Relaxed structures: ZnO/Mg0.125Zn0.875O on ZnO(10−10)

Each layer is strained to the substrate's lattice, and an alloy is one quasirandom cell.

Bulk Mg0.125Zn0.875O, strained in its (10-10) plane (Mg0.125Zn0.875O), relaxed in r2SCAN+rVV10:
{"group": "Cm", "cell": {"a": 11.19, "b": 6.456, "c": 10.428, "beta": 90.0}, "sites": [["Mg", "2a", 0.1664, 0, 0.1224], ["Mg", "2a", 0.3336, 0, 0.3735], ["O", "2a", 0.1661, 0.5, 0.813], ["O", "2a", 0.1666, 0, 0.8151], ["O", "2a", 0.1667, 0.5, 0.3141], ["O", "2a", 0.1685, 0, 0.3111], ["O", "2a", 0.3328, 0, 0.0648], ["O", "2a", 0.3329, 0.5, 0.0639], ["O", "2a", 0.3333, 0.5, 0.5633], ["O", "2a", 0.3333, 0, 0.562], ["O", "4b", 0.0834, 0.2491, 0.5637], ["O", "4b", 0.0836, 0.249, 0.0635], ["O", "4b", 0.416, 0.2502, 0.8135], ["O", "4b", 0.4169, 0.2488, 0.3139], ["Zn", "2a", 0.1655, 0.5, 0.1242], ["Zn", "2a", 0.1665, 0.5, 0.6233], ["Zn", "2a", 0.1676, 0, 0.6254], ["Zn", "2a", 0.3323, 0.5, 0.8743], ["Zn", "2a", 0.3338, 0, 0.875], ["Zn", "2a", 0.3344, 0.5, 0.3732], ["Zn", "4b", 0.0823, 0.251, 0.8741], ["Zn", "4b", 0.0839, 0.2472, 0.3738], ["Zn", "4b", 0.4164, 0.2496, 0.624], ["Zn", "4b", 0.4174, 0.2499, 0.124]]}

A superlattice of the two layers (4 Mg, 64 O and 60 Zn atoms), relaxed in r2SCAN:
128
Lattice="10.428 0 0 0 6.456 0 0 0 22.3743" pbc="T T T"
O 0.663 1.614 0.931
Zn 3.901 1.612 0.927
O 5.877 1.614 0.929
Zn 9.115 1.614 0.929
O 0.663 4.842 0.931
Zn 3.901 4.844 0.927
O 5.877 4.842 0.929
Zn 9.115 4.842 0.929
Zn 1.295 0 1.864
O 3.27 0 1.863
Zn 6.508 0 1.862
O 8.484 0 1.861
Zn 1.296 3.228 1.864
O 3.271 3.228 1.861
Zn 6.508 3.228 1.863
O 8.484 3.228 1.861
O 0.663 0 3.728
Zn 3.903 0 3.726
O 5.878 0 3.727
Zn 9.116 0 3.725
O 0.664 3.228 3.728
Zn 3.902 3.228 3.725
O 5.878 3.228 3.727
Zn 9.116 3.228 3.725
Zn 1.295 1.614 4.661
O 3.271 1.614 4.659
Zn 6.509 1.614 4.661
O 8.484 1.614 4.658
Zn 1.295 4.842 4.661
O 3.271 4.842 4.659
Zn 6.509 4.842 4.661
O 8.484 4.842 4.658
O 0.663 1.614 6.525
Zn 3.902 1.614 6.524
O 5.877 1.614 6.525
Zn 9.116 1.614 6.522
O 0.663 4.842 6.525
Zn 3.902 4.842 6.524
O 5.877 4.842 6.525
Zn 9.116 4.842 6.522
Zn 1.294 0 7.459
O 3.27 0 7.456
Zn 6.508 0 7.458
O 8.484 0 7.455
Zn 1.295 3.228 7.458
O 3.271 3.228 7.458
Zn 6.508 3.228 7.459
O 8.483 3.228 7.454
O 0.662 0 9.323
Zn 3.9 0 9.321
O 5.875 0 9.322
Zn 9.114 0 9.319
O 0.661 3.228 9.321
Zn 3.9 3.228 9.324
O 5.876 3.228 9.324
Zn 9.114 3.228 9.318
Zn 1.292 1.616 10.255
O 3.268 1.613 10.256
Zn 6.505 1.614 10.257
O 8.481 1.614 10.251
Zn 1.292 4.84 10.255
O 3.268 4.843 10.256
Zn 6.505 4.842 10.257
O 8.481 4.842 10.251
O 0.663 1.606 12.121
Zn 3.896 1.598 12.125
O 5.875 1.609 12.121
Zn 9.115 1.621 12.109
O 5.875 4.847 12.121
Zn 9.115 4.835 12.109
O 0.663 4.85 12.121
Zn 3.896 4.859 12.125
Mg 1.28 0 13.044
O 8.496 0 13.05
Zn 1.292 3.228 13.037
O 8.477 3.228 13.047
O 3.244 0 13.071
Zn 6.518 0 13.063
O 3.272 3.228 13.051
Zn 6.499 3.228 13.052
O 0.675 0 14.903
Mg 3.894 0 14.916
O 5.857 0 14.916
Zn 9.124 0 14.919
O 0.665 3.228 14.911
Zn 3.889 3.228 14.926
O 5.872 3.228 14.917
Zn 9.116 3.228 14.907
O 3.272 1.604 15.846
Zn 6.506 1.61 15.846
O 8.483 1.614 15.842
Zn 6.506 4.846 15.846
O 8.483 4.842 15.842
O 3.272 4.852 15.846
Zn 1.292 1.612 15.853
Zn 1.292 4.844 15.853
O 0.663 1.622 17.715
Zn 3.895 1.632 17.714
O 5.875 1.619 17.713
Zn 9.115 1.608 17.704
O 0.663 4.834 17.715
Zn 3.895 4.824 17.714
O 5.875 4.837 17.713
Zn 9.115 4.849 17.704
Zn 1.293 0 18.63
O 3.273 0 18.642
Zn 6.499 0 18.644
O 8.478 0 18.64
Mg 1.28 3.228 18.638
O 8.497 3.228 18.644
O 3.244 3.228 18.662
Zn 6.518 3.228 18.653
O 0.667 0 20.504
Zn 3.891 0 20.517
O 5.874 0 20.509
Zn 9.118 0 20.501
O 0.678 3.228 20.498
Mg 3.896 3.228 20.506
O 5.858 3.228 20.507
Zn 9.126 3.228 20.513
Zn 1.296 1.614 21.446
O 3.275 1.625 21.437
Zn 6.509 1.618 21.436
O 8.485 1.614 21.436
Zn 1.296 4.842 21.446
O 3.275 4.832 21.437
Zn 6.509 4.838 21.436
O 8.485 4.842 21.436
